Relaxed point defects in MgHf5N6 (C2/m)

Each is one defect in a periodic cell, named by the atoms that it adds and removes. Nearby atoms may have rearranged, and its site needn't be the most stable one. Unless it was free, the lattice is the bulk crystal's, which may come from another functional.

Sb in place of one Mg atom (Hf30Mg5N36Sb), relaxed in r2SCAN:
72
Lattice="-3.683 0 10.3889 4.5778 -4.7743 10.3823 9.1556 0 20.7646" pbc="T T T"
Hf 0.914 -1.585 5.198
Hf 2.74 -1.538 7.776
N 3.649 -3.149 9.032
N 0.931 -1.566 9.079
Hf -0.884 -1.601 10.386
N 2.733 -1.574 11.683
Hf 3.639 -3.2 13.026
Hf 0.911 -1.545 12.988
N 4.549 -4.772 14.312
N 1.831 -3.198 14.291
N -0.915 -1.574 14.289
N 4.592 -1.568 14.283
Mg 2.74 -4.772 15.578
Hf -0.012 -3.185 15.576
Hf 5.492 -3.185 15.58
Hf 2.74 -1.575 15.578
N 6.443 -4.772 16.825
N 3.649 -3.198 16.865
N 0.888 -1.568 16.873
N 6.394 -1.574 16.867
Hf 1.841 -3.2 18.13
Hf 4.588 -4.772 18.161
Hf 7.318 -3.233 18.158
Hf 4.568 -1.544 18.168
N 8.227 -1.621 19.414
N 2.77 -4.772 19.454
N 8.206 -4.772 19.489
N 5.508 -3.204 19.461
N 2.746 -1.574 19.473
Sb 0.899 -4.772 20.772
Mg 6.407 -4.772 20.772
Hf 3.693 -3.169 20.768
Hf 6.364 -1.601 20.77
Hf 0.898 -1.54 20.772
N 4.599 -4.772 22.037
N 7.311 -3.196 22.065
N 1.83 -3.15 22.125
N 4.549 -1.566 22.077
Hf 2.761 -4.772 23.412
Hf 8.23 -4.772 23.366
Hf 5.489 -3.226 23.37
Hf 8.217 -1.57 23.408
Hf 2.739 -1.538 23.38
N 6.372 -4.772 24.701
N 3.663 -3.196 24.672
N 9.17 -3.202 24.665
N 6.409 -1.573 24.674
Mg 4.572 -4.772 25.966
Mg 10.063 -4.772 25.955
Hf 7.317 -3.195 25.961
Hf 4.566 -1.585 25.958
N 8.264 -4.772 27.22
N 10.972 -3.196 27.249
N 8.227 -1.572 27.247
N 5.465 -3.202 27.256
Hf 11.874 -4.772 28.509
Hf 6.419 -1.57 28.512
Hf 6.406 -4.772 28.554
Hf 9.146 -3.226 28.55
N 10.036 -4.772 29.883
N 7.324 -3.196 29.856
Mg 8.228 -4.772 31.148
Hf 5.476 -3.231 31.155
Hf 10.942 -3.169 31.153
N 6.429 -4.772 32.431
N 11.866 -4.772 32.467
N 9.127 -3.204 32.459
N 6.408 -1.621 32.507
Hf 10.047 -4.772 33.76
Hf 7.317 -3.233 33.763
N 8.192 -4.772 35.096
N 10.087 -4.772 37.608

Sb in place of one Hf atom (Hf29Mg6N36Sb), relaxed in r2SCAN:
72
Lattice="-3.683 0 10.3889 4.5778 -4.7743 10.3823 9.1556 0 20.7646" pbc="T T T"
Mg 0 0 0
N -0.028 0 3.933
Hf 0.938 -1.559 5.214
Mg -1.841 0 5.194
N 1.86 0 6.482
Hf 2.757 -1.551 7.788
Hf -0.021 0 7.8
N 3.663 -3.201 9.092
N 0.922 -1.58 9.082
N -1.878 0 9.124
N 3.635 0 9.129
Hf -0.93 -1.573 10.395
Mg 1.826 0 10.387
N 0.033 0 11.65
N 2.714 -1.646 11.659
Hf 3.657 -3.235 12.98
Hf 0.852 -1.571 12.991
Hf -1.842 0 12.981
Sb 3.657 0 12.98
N 1.842 -3.194 14.278
N -0.932 -1.57 14.301
N 4.6 -1.646 14.3
N 1.756 0 14.337
Hf 5.515 -3.215 15.596
Hf 2.713 -1.606 15.62
Mg -0.027 0 15.595
Mg 5.488 0 15.572
N 3.679 0 16.83
N 3.652 -3.201 16.868
N 0.88 -1.577 16.879
N 6.392 -1.58 16.877
Hf 1.816 -3.23 18.174
Hf 7.335 -3.224 18.17
Hf 4.557 -1.551 18.171
Hf 1.816 0 18.174
Hf 7.335 0 18.159
N 5.5 -3.194 19.464
N 2.751 -1.577 19.469
N 8.24 -1.573 19.474
N 5.454 0 19.477
Hf 0.918 -1.606 20.728
Hf 6.377 -1.559 20.745
Hf 3.648 -3.201 20.777
Mg 3.658 0 20.753
N 7.292 -3.128 22.041
N 4.563 -1.57 22.047
N 1.875 0 22.011
N 7.342 0 22.026
N 1.789 -3.194 22.07
Hf 5.43 -3.203 23.373
Hf 2.779 -1.571 23.357
Hf 8.235 -1.539 23.362
Hf 5.473 0 23.367
N 3.646 -3.204 24.684
N 9.178 -3.128 24.682
N 6.42 -1.58 24.66
N 3.598 0 24.698
Hf 7.291 -3.168 26.002
Hf 4.561 -1.573 25.953
N 8.229 -1.573 27.25
N 5.51 0 27.224
N 5.457 -3.197 27.261
N 10.97 -3.194 27.259
Hf 9.135 -3.224 28.553
Hf 6.393 -1.544 28.556
N 7.329 -3.197 29.851
Hf 5.495 -3.168 31.11
Hf 10.954 -3.215 31.128
N 9.141 -3.204 32.429
N 6.367 -1.58 32.452
Hf 7.357 -3.203 33.74
Hf 9.139 -3.201 36.336

Sb in place of one N atom (Hf30Mg6N35Sb), relaxed in r2SCAN:
72
Lattice="-3.683 0 10.3889 4.5778 -4.7743 10.3823 9.1556 0 20.7646" pbc="T T T"
N -0.048 -0.018 3.978
Hf 2.739 -1.541 7.771
N 3.631 -3.174 9.024
N 0.925 -1.57 9.081
N -1.829 -0.03 9.062
Hf 4.499 -1.377 10.238
Hf 1.837 -3.174 10.406
Hf -0.912 -1.566 10.406
N 2.708 -1.534 11.671
N 0.066 -0.003 11.652
Hf 0.913 -1.56 13
Hf 3.653 -0.01 12.983
Hf 3.429 -3.204 13.164
Hf -1.714 -0.178 13.165
N 4.578 -1.547 14.312
N 1.753 -3.217 14.391
N -0.876 -1.641 14.385
Hf 5.487 -3.186 15.555
Hf 2.728 -1.565 15.61
N 6.44 -4.771 16.816
N 3.641 -3.189 16.874
N 0.89 -1.564 16.898
N 6.399 -1.553 16.852
Hf 4.585 -4.768 18.148
Hf 7.327 -3.206 18.122
Hf 4.577 -1.532 18.14
Hf 1.835 -3.203 18.196
N 8.166 -4.685 19.425
N 5.591 -3.189 19.402
N 8.229 -1.615 19.394
N 2.772 -1.539 19.435
Hf 3.874 -3.181 20.626
Mg 9.026 -0.239 20.562
Mg 6.41 -4.772 20.772
Hf 6.398 -1.573 20.771
Mg 3.653 -0.001 20.768
Sb 1.728 -3.319 21.975
N 7.325 -3.175 22.069
N 4.593 -1.562 22.064
N 7.288 -0.027 22.055
Hf 5.483 -3.226 23.37
Hf 8.243 -1.536 23.378
Hf 2.791 -1.443 23.448
Hf 5.472 -0.004 23.371
N 6.376 -4.768 24.703
N 3.685 -3.209 24.699
N 9.164 -3.196 24.66
N 6.417 -1.578 24.666
Mg 4.593 -4.767 25.996
Mg 10.055 -4.764 25.969
Hf 7.324 -3.192 25.954
Hf 4.574 -1.587 25.963
Hf 10.059 -1.602 25.997
Mg 7.308 -0.017 26.002
N 8.268 -4.754 27.227
N 5.487 -3.183 27.241
N 10.96 -3.201 27.279
N 8.221 -1.578 27.259
N 5.513 -0.005 27.266
Hf 11.884 -4.755 28.525
Hf 6.413 -4.75 28.531
Hf 6.43 -1.566 28.53
Hf 9.143 -3.214 28.572
N 10.056 -4.759 29.877
N 7.329 -3.179 29.857
Hf 5.485 -3.185 31.156
N 6.414 -4.735 32.426
N 9.133 -3.197 32.453
N 6.39 -1.643 32.465
Hf 7.311 -3.222 33.758
N 8.207 -4.743 35.14
Hf 9.138 -3.193 36.371
